Relaxed surfaces of UCa4ON4 (I4/m)

Miller indices refer to the conventional cell with roughly a = 7.7 Å, c = 4.9 Å. A slab's termination, or an adsorbate's site, needn't be the most stable one. Unless it was free, the lattice is the bulk crystal's, which may come from another functional.

A (001) slab (20 Ca, 20 N, 5 O and 5 U atoms), relaxed in r2SCAN:
50
Lattice="7.6698 0 0 0 7.6698 0 0 0 25.3838" pbc="T T F"
U 0 0 7.703
Ca 3.057 1.537 7.745
Ca 6.133 3.057 7.745
Ca 1.537 4.613 7.745
Ca 4.613 6.133 7.745
N 5.67 0.651 7.754
N 0.651 1.999 7.754
O 3.835 3.835 7.849
N 7.019 5.67 7.754
N 1.999 7.019 7.754
O 0 0 10.167
Ca 5.371 0.754 10.201
N 3.189 1.81 10.188
Ca 0.754 2.299 10.201
N 5.86 3.189 10.188
U 3.835 3.835 10.199
N 1.81 4.481 10.188
Ca 6.916 5.371 10.201
N 4.481 5.86 10.188
Ca 2.299 6.916 10.201
U 0 0 12.692
N 5.662 0.64 12.692
Ca 3.069 1.534 12.692
N 0.64 2.008 12.692
Ca 6.136 3.069 12.692
O 3.835 3.835 12.692
Ca 1.534 4.601 12.692
N 7.03 5.662 12.692
Ca 4.601 6.136 12.692
N 2.008 7.03 12.692
O 0 0 15.217
Ca 5.371 0.754 15.183
N 3.189 1.81 15.196
Ca 0.754 2.299 15.183
N 5.86 3.189 15.196
U 3.835 3.835 15.185
N 1.81 4.481 15.196
Ca 6.916 5.371 15.183
N 4.481 5.86 15.196
Ca 2.299 6.916 15.183
O 3.835 3.835 17.535
N 5.67 0.651 17.63
Ca 3.057 1.537 17.638
N 0.651 1.999 17.63
Ca 6.133 3.057 17.638
Ca 1.537 4.613 17.638
N 7.019 5.67 17.63
Ca 4.613 6.133 17.638
N 1.999 7.019 17.63
U 0 0 17.681

A (310) slab (20 Ca, 20 N, 5 O and 5 U atoms), relaxed in r2SCAN:
50
Lattice="4.9819 0 0 2.4909 12.1271 0 0 0 25.7487" pbc="T T F"
N 4.982 0.502 7.978
N 4.982 4.363 8.038
Ca 2.491 4.896 8.03
N 2.491 7.197 8.012
Ca 4.982 7.315 7.971
Ca 2.491 9.505 7.997
Ca 2.491 0.01 8.07
O 2.491 2.419 8.098
U 4.982 2.431 8.076
N 4.982 9.765 8.362
N 4.982 2.403 10.168
Ca 2.491 7.266 10.385
N 4.982 7.61 10.43
O 2.491 9.739 10.416
U 4.982 9.701 10.446
Ca 2.491 2.424 10.482
Ca 4.982 4.878 10.461
N 4.982 11.851 10.46
Ca 2.491 12.124 10.495
N 2.491 4.847 10.749
N 4.982 9.683 12.567
Ca 2.491 0.017 12.889
Ca 4.982 2.429 12.893
N 2.491 2.753 12.85
U 2.491 4.851 12.874
O 4.982 4.851 12.874
N 2.491 6.949 12.898
Ca 4.982 7.273 12.856
Ca 2.491 9.685 12.86
N 4.982 0.018 13.181
N 2.491 4.855 14.999
U 0 0.001 15.303
N 4.982 2.091 15.319
Ca 4.982 4.824 15.288
Ca 2.491 7.278 15.267
Ca 4.982 9.704 15.254
N 2.491 9.978 15.288
O 4.982 12.09 15.333
Ca 2.491 2.436 15.363
N 4.982 7.299 15.581
N 2.491 12.064 17.387
N 2.491 2.505 17.737
Ca 2.491 4.805 17.719
N 4.982 5.338 17.711
O 2.491 7.283 17.651
U 4.982 7.271 17.673
Ca 2.491 9.691 17.679
Ca 2.491 0.197 17.752
Ca 4.982 2.387 17.778
N 4.982 9.2 17.771

A (110) slab (12 Ca, 12 N, 3 O and 3 U atoms), relaxed in r2SCAN:
30
Lattice="4.9819 0 0 2.4909 5.4234 0 0 0 30.598" pbc="T T F"
Ca 4.982 1.364 7.855
N 2.491 1.044 8.103
Ca 2.491 3.235 8.893
N 4.982 3.449 8.951
O 4.982 0.038 9.786
U 4.982 5.407 9.829
N 2.491 1.9 10.871
Ca 4.982 2.162 11.027
N 4.982 4.47 11.719
Ca 2.491 4.336 12.036
Ca 2.491 1.079 13.115
N 4.982 0.97 13.424
Ca 4.982 3.258 14.225
N 2.491 3.55 14.325
U 0 0 15.299
O 2.491 0 15.299
N 4.982 1.874 16.273
Ca 2.491 2.165 16.373
N 2.491 4.454 17.174
Ca 4.982 4.345 17.483
Ca 4.982 1.088 18.562
N 2.491 0.954 18.879
Ca 2.491 3.261 19.571
N 4.982 3.523 19.727
U 2.491 0.016 20.769
O 2.491 5.386 20.812
N 2.491 1.975 21.647
Ca 4.982 2.188 21.705
N 4.982 4.379 22.495
Ca 2.491 4.059 22.743

A (112) slab (20 Ca, 20 N, 5 O and 5 U atoms), relaxed in r2SCAN:
50
Lattice="5.9681 0 0 0 10.8468 0 0 0 27.1939" pbc="T T F"
Ca 3.326 0.877 7.815
N 4.433 9.841 8.357
N 5.2 1.695 8.713
Ca 5.138 7.602 8.729
U 0.116 10.772 9.139
O 0.062 5.543 9.301
Ca 0.829 3.329 9.48
N 0.915 8.921 9.595
N 1.899 1.001 9.685
Ca 1.925 6.508 10.103
Ca 3.049 9.668 10.421
N 3.168 4.5 10.641
Ca 3.907 2.192 10.806
N 4.042 7.361 10.856
U 4.9 5.418 11.3
O 4.998 10.832 11.328
N 5.815 3.492 11.679
Ca 5.942 8.675 11.856
N 0.637 6.388 12.142
Ca 0.933 1.107 12.224
Ca 1.9 4.339 12.695
N 2.188 9.875 12.816
N 3.01 1.866 13.17
Ca 2.924 7.587 13.192
U 3.889 0 13.597
O 3.889 5.423 13.597
Ca 4.854 3.259 14.002
N 4.767 8.98 14.024
N 5.589 0.972 14.378
Ca 5.877 6.508 14.499
Ca 0.876 9.74 14.969
N 1.172 4.459 15.052
Ca 1.835 2.172 15.338
N 1.962 7.355 15.515
O 2.78 0.015 15.866
U 2.877 5.429 15.894
N 3.735 3.486 16.338
Ca 3.87 8.655 16.388
N 4.609 6.347 16.553
Ca 4.729 1.179 16.773
Ca 5.853 4.339 17.091
N 5.879 9.846 17.509
N 0.894 1.926 17.598
Ca 0.98 7.518 17.714
O 1.748 5.304 17.893
U 1.693 0.075 18.055
Ca 2.64 3.245 18.465
N 2.578 9.152 18.481
N 3.345 1.006 18.837
Ca 4.451 9.97 19.379

A (103) slab (56 Ca, 56 N, 14 O and 14 U atoms), relaxed in r2SCAN:
140
Lattice="12.3803 0 0 4.7516 14.5852 0 0 0 26.7812" pbc="T T F"
Ca 12.481 5.421 7.91
Ca 14.966 12.894 7.914
O 11.535 0.067 7.975
Ca 9.981 1.653 8.208
N 10.907 3.892 8.196
N 13.278 11.163 8.168
Ca 12.165 9.074 8.257
N 10.73 6.784 8.385
N 13.007 14.06 8.465
U 9.329 5.03 8.566
U 11.733 12.358 8.562
N 8.137 3.288 8.756
N 10.512 10.553 8.761
Ca 6.655 1.145 8.913
Ca 9.02 8.436 8.911
N 7.767 6.245 9.04
N 10.137 13.547 9.045
Ca 8.468 11.758 9.241
Ca 6.098 4.45 9.268
Ca 3.355 0.512 9.521
O 4.777 2.487 9.517
O 7.15 9.76 9.496
Ca 5.783 7.815 9.554
N 4.103 6.035 9.759
N 6.476 13.308 9.752
Ca 2.871 3.816 9.883
Ca 5.272 11.163 9.874
U 4.772 14.57 9.949
N 1.302 1.709 10.031
N 13.556 5.545 10.03
N 3.683 8.948 10.037
U 2.481 7.276 10.107
N 15.888 12.758 10.163
Ca 11.898 3.331 10.404
N 13.162 8.485 10.425
Ca 14.304 10.685 10.371
N 10.714 1.234 10.532
Ca 11.431 6.783 10.763
Ca 13.804 14.069 10.787
O 9.958 4.842 10.943
O 12.333 12.128 10.955
Ca 8.579 2.852 11.142
Ca 10.914 10.195 11.162
N 6.923 1.111 11.393
N 9.317 8.395 11.354
Ca 8.112 6.247 11.512
Ca 10.468 13.534 11.503
N 6.47 4.052 11.683
N 8.841 11.353 11.669
U 5.252 2.324 11.81
U 7.635 9.621 11.811
N 4.035 0.612 11.928
N 6.405 7.888 11.918
Ca 4.805 5.715 12.124
Ca 7.136 13.011 12.093
N 3.553 3.56 12.185
N 5.933 10.841 12.185
Ca 1.899 1.759 12.38
Ca 4.305 9.094 12.413
O 2.849 7.114 12.462
O 5.249 14.407 12.595
Ca 13.83 5.16 12.702
Ca 16.218 12.469 12.667
N 12.16 3.438 12.917
N 14.536 10.714 12.916
Ca 10.984 1.241 13.008
Ca 13.352 8.558 13.016
N 11.735 6.365 13.208
N 14.099 13.661 13.247
U 10.506 4.644 13.391
U 12.881 11.937 13.391
N 11.664 10.212 13.534
N 9.276 2.923 13.574
Ca 7.659 0.73 13.765
Ca 10.028 8.047 13.773
N 8.852 5.85 13.864
N 11.226 13.159 13.866
Ca 7.181 4.128 14.079
Ca 9.545 11.404 14.114
O 8.133 9.467 14.186
O 5.782 2.174 14.319
Ca 4.326 0.194 14.368
Ca 6.732 7.529 14.401
N 5.078 5.728 14.596
N 7.45 13.033 14.596
Ca 3.826 3.573 14.657
Ca 6.246 10.862 14.688
N 2.226 1.401 14.864
N 4.596 8.676 14.853
U 3.379 6.964 14.971
U 5.747 14.252 14.97
N 2.161 5.236 15.099
N 4.542 12.52 15.112
Ca 12.899 3.041 15.269
Ca 15.295 10.34 15.278
N 11.694 0.893 15.427
N 14.088 8.177 15.388
Ca 12.432 6.436 15.639
Ca 14.849 13.678 15.619
O 11.053 4.446 15.838
O 13.429 11.746 15.826
Ca 9.58 2.506 16.018
Ca 11.959 9.804 15.995
N 10.297 8.054 16.249
N 7.85 0.803 16.356
Ca 9.113 5.957 16.378
Ca 11.459 13.188 16.411
N 9.875 11.115 16.618
N 4.948 0.341 16.745
U 6.15 2.012 16.674
N 7.455 3.743 16.751
N 7.329 7.58 16.75
U 8.611 9.304 16.832
Ca 5.76 5.472 16.898
Ca 8.11 12.711 16.907
N 4.528 3.253 17.022
N 6.907 10.565 17.03
Ca 2.848 1.473 17.227
O 3.854 6.801 17.264
Ca 5.276 8.776 17.26
O 6.233 14.113 17.285
Ca 2.533 4.838 17.513
Ca 4.914 12.116 17.54
N 13.244 3.043 17.742
N 15.626 10.326 17.736
Ca 11.992 0.852 17.87
Ca 14.356 8.143 17.868
N 12.874 6 18.025
N 15.25 13.32 18.02
U 11.683 4.258 18.215
U 14.03 11.515 18.219
N 12.756 9.813 18.316
N 10.281 2.504 18.396
Ca 8.846 0.214 18.524
N 10.104 5.396 18.585
Ca 11.03 7.635 18.573
N 12.485 12.71 18.613
O 9.476 9.221 18.806
Ca 8.53 3.867 18.871
Ca 10.796 10.98 18.868

A (103) slab (28 Ca, 28 N, 7 O and 7 U atoms), relaxed in r2SCAN with the first 26 atoms held:
70
Lattice="7.6698 0 0 -3.8349 11.7713 0 0 0 26.6199" pbc="T T F"
N 4.476 6.242 11.342
Ca -0.762 5.775 11.443
N 1.823 4.902 11.632
U 3.835 4.275 11.768
N 5.847 3.648 11.903
Ca 0.762 2.775 12.092
N 3.194 2.308 12.193
Ca 5.369 1.272 12.418
O 0 0.527 12.579
Ca -1.535 11.553 12.74
N 0.641 10.517 12.965
Ca 3.073 10.05 13.066
N -2.012 9.177 13.255
U 0 8.55 13.391
N 2.012 7.924 13.526
Ca 4.597 7.051 13.715
N -0.641 6.584 13.816
Ca 1.535 5.547 14.041
O 3.835 4.802 14.202
Ca 6.135 4.057 14.363
N 0.641 3.021 14.588
Ca 3.073 2.554 14.689
N 5.658 1.681 14.878
U 0 1.054 15.014
N 2.012 0.427 15.149
Ca 0.762 11.326 15.338
Ca -1.569 10.257 7.931
O 4.021 10.967 8.022
Ca 2.959 9.018 8.203
N 0.56 9.205 8.211
U -0.023 7.354 8.549
N -2.039 8.022 8.466
N 2.013 6.755 8.732
Ca 4.526 5.984 8.87
N -0.674 5.456 9.014
Ca 1.538 4.418 9.21
Ca 6.142 3.018 9.509
O 3.837 3.774 9.49
N 0.687 2.041 9.773
Ca 3.11 1.538 9.877
U 0.002 0.027 10.003
N 5.659 0.717 10.07
N -1.733 11.155 10.221
Ca 0.761 10.31 10.403
N 3.165 9.8 10.575
Ca -2.317 8.778 10.773
O -0.011 7.994 11.021
Ca 2.302 7.295 11.095
N 3.193 10.842 15.503
Ca -2.279 9.868 15.627
O 0.013 9.129 15.924
Ca 2.312 8.342 16.004
Ca -0.793 6.826 16.366
N 4.468 7.223 16.357
N 5.822 4.62 16.738
U 3.843 5.239 16.652
N 1.782 5.935 16.724
Ca 0.713 3.779 16.897
N 3.174 3.32 17.015
O -0.002 1.579 17.336
Ca 5.38 2.278 17.253
Ca 2.275 0.906 17.56
N 0.664 11.645 17.799
Ca 3.135 11.14 17.905
N -2.044 10.366 18.066
U 0.02 9.774 18.251
N 2.089 9.002 18.402
Ca 4.694 8.309 18.546
N -0.623 7.922 18.62
Ca 1.372 6.887 18.879

A (101) slab (24 Ca, 24 N, 6 O and 6 U atoms), relaxed in r2SCAN:
60
Lattice="7.6698 0 0 0 9.1458 0 0 0 27.9537" pbc="T T F"
O 0.211 7.703 8.082
Ca 6.359 2.436 8.246
Ca 2.286 7.034 8.25
N 4.415 6.165 8.844
N 0.679 1.606 8.865
Ca 6.812 5.976 8.943
Ca 3.025 1.261 9.124
N 5.554 0.693 9.413
N 1.817 5.153 9.533
U 7.666 9.073 9.737
U 3.81 4.595 9.853
N 5.915 3.965 10.002
N 2.144 8.571 10.143
Ca 0.746 3.314 10.613
Ca 4.566 7.905 10.581
N 3.192 2.889 10.883
N 6.998 7.454 10.881
Ca 5.392 1.994 11.462
Ca 1.528 6.569 11.493
O 7.668 1.368 11.943
O 3.849 5.887 11.874
Ca 2.284 0.704 12.318
Ca 6.143 5.298 12.298
N 0.635 4.406 12.887
N 4.477 8.964 12.886
Ca 6.9 8.583 13.135
Ca 3.073 3.991 13.154
N 5.644 3.265 13.621
N 1.818 7.822 13.625
U 7.663 2.714 13.974
U 3.841 7.287 13.98
N 2.017 2.178 14.329
N 5.861 6.735 14.332
Ca 4.605 1.417 14.819
Ca 0.762 6.009 14.8
N 7.028 1.036 15.068
N 3.199 5.595 15.067
Ca 1.551 0.151 15.636
Ca 5.362 4.703 15.655
O 3.836 8.632 16.011
O 7.656 4.113 16.079
Ca 2.306 3.431 16.46
Ca 6.113 8.007 16.491
N 4.506 2.547 17.073
N 0.643 7.111 17.071
Ca 3.089 6.686 17.34
Ca 6.939 2.095 17.373
N 1.691 1.429 17.811
N 5.589 6.035 17.951
U 0.025 5.405 18.1
U 3.839 0.928 18.216
N 2.018 4.847 18.421
N 5.951 0.161 18.54
Ca 0.81 8.739 18.83
Ca 4.693 4.025 19.011
N 7.09 3.835 19.11
N 3.156 8.395 19.089
Ca 1.549 2.966 19.704
Ca 5.146 7.565 19.708
O 3.624 2.297 19.871
